Relaxed point defects in WIr31 (Pm-3m)

Each is one defect in a periodic cell, named by the atoms that it adds and removes. Nearby atoms may have rearranged, and its site needn't be the most stable one. Unless it was free, the lattice is the bulk crystal's, which may come from another functional.

Cu in place of one W atom (CuIr62W), relaxed in r2SCAN:
64
Lattice="7.6958 7.6958 0 7.6958 0 7.6958 -15.3917 -15.3917 -15.3917" pbc="T T T"
Ir -7.696 -7.696 -11.558
Ir -11.544 -11.544 -11.544
Ir -9.619 -9.619 -11.542
Ir -5.773 -9.619 -11.542
Ir -5.773 -5.773 -11.542
Ir -9.619 -11.542 -9.619
Ir -5.773 -11.542 -9.619
Ir -7.696 -9.608 -9.608
Ir -3.849 -9.619 -9.619
Ir -5.783 -7.696 -9.608
Ir -3.849 -5.773 -9.619
Ir -7.696 -11.558 -7.696
Ir -5.783 -9.608 -7.696
W -7.696 -7.696 -7.696
Ir -3.834 -7.696 -7.696
Ir -5.783 -5.783 -7.696
Ir -1.935 -5.761 -7.696
Ir -3.848 -3.848 -7.696
Ir -1.912 -1.912 -7.696
Ir -5.773 -11.542 -5.773
Ir -3.849 -9.619 -5.773
Ir -5.783 -7.696 -5.783
Ir -1.935 -7.696 -5.761
Ir -3.849 -5.773 -5.773
Ir 0 -5.761 -5.761
Ir -1.923 -3.847 -5.773
Ir 0 -1.912 -5.783
Ir -3.848 -7.696 -3.848
Ir -1.923 -5.773 -3.847
Ir -3.848 -3.848 -3.848
Ir 0 -3.848 -3.848
Ir -1.923 -1.923 -3.849
Ir 1.923 -1.923 -3.849
Ir 0 0 -3.834
Ir 1.923 1.923 -3.849
Ir -1.912 -7.696 -1.912
Ir 0 -5.783 -1.912
Ir -1.923 -3.849 -1.923
Ir 1.923 -3.849 -1.923
Ir 0 -1.935 -1.935
Ir 3.849 -1.923 -1.923
Ir 1.935 0 -1.935
Ir 3.849 1.923 -1.923
Ir 0 -3.834 0
Ir 1.935 -1.935 0
Cu 0 0 0
Ir 3.834 0 0
Ir 1.935 1.935 0
Ir 5.783 1.912 0
Ir 3.848 3.848 0
Ir 5.761 5.761 0
Ir 1.923 -3.849 1.923
Ir 3.849 -1.923 1.923
Ir 1.935 0 1.935
Ir 5.783 0 1.912
Ir 3.849 1.923 1.923
Ir 7.696 1.912 1.912
Ir 5.773 3.847 1.923
Ir 7.696 5.761 1.935
Ir 3.848 0 3.848
Ir 5.773 1.923 3.847
Ir 7.696 3.848 3.848
Ir 5.761 0 5.761
Ir 7.696 1.935 5.761

Cu in place of one Ir atom (CuIr61W2), relaxed in r2SCAN:
64
Lattice="7.6958 7.6958 0 7.6958 0 7.6958 -15.3917 -15.3917 -15.3917" pbc="T T T"
Ir -13.473 -13.473 -15.385
Ir -13.473 -15.384 -13.474
Ir -9.61 -9.616 -11.542
Ir -5.774 -9.616 -11.542
Ir -5.755 -5.775 -11.542
Ir -9.61 -11.542 -9.617
Ir -5.774 -11.542 -9.617
Ir -7.692 -9.607 -9.608
Ir -3.843 -9.615 -9.616
Ir -5.777 -7.688 -9.611
Ir -3.845 -5.772 -9.616
Ir -5.777 -9.61 -7.689
W -7.692 -7.693 -7.694
Ir -3.844 -7.694 -7.694
Ir -5.777 -5.778 -7.7
Ir -1.912 -5.778 -7.689
Ir -3.843 -3.846 -7.695
Ir 0.004 -3.846 -7.678
Ir -1.912 -1.914 -7.689
Ir -5.755 -11.542 -5.776
Ir -3.845 -9.616 -5.773
Ir -5.777 -7.699 -5.778
Ir -1.912 -7.688 -5.779
Ir -3.843 -5.772 -5.773
Ir 0.004 -5.772 -5.773
Ir -1.932 -3.845 -5.776
Ir 0.004 -1.919 -5.773
Ir -3.843 -7.694 -3.846
Ir 0.004 -7.678 -3.846
Ir -1.932 -5.775 -3.846
Ir -3.836 -3.846 -3.846
Cu 0.004 -3.846 -3.847
Ir 3.845 -3.846 -3.846
Ir 1.94 -1.916 -3.846
Ir 0.004 -0.014 -3.846
Ir -1.912 -7.688 -1.915
Ir 0.004 -5.772 -1.92
Ir 1.94 -3.846 -1.917
Ir 0.004 -1.919 -1.92
Ir 3.851 -1.92 -1.92
Ir 1.919 -0.003 -1.915
Ir 3.853 1.924 -1.92
Ir 5.763 3.85 -1.917
Ir 0.004 -3.846 -0.015
Ir 1.919 -1.914 -0.004
W 0.004 0.003 0.002
Ir 3.852 0.002 0.001
Ir 5.784 1.918 -0.004
Ir 3.852 3.85 0.001
Ir 5.784 5.782 -0.004
Ir 3.853 -1.919 1.923
Ir 5.784 -0.003 1.917
Ir 3.851 1.924 1.923
Ir 7.7 1.916 1.915
Ir 5.782 3.85 1.924
Ir 9.618 3.85 1.924
Ir 7.7 5.784 1.915
Ir 5.764 -1.916 3.849
Ir 3.852 0.002 3.849
Ir 5.782 1.924 3.849
Ir 9.618 1.924 3.849
Ir 7.7 3.85 3.849
Ir 5.784 -0.003 5.781
Ir 7.7 1.916 5.783
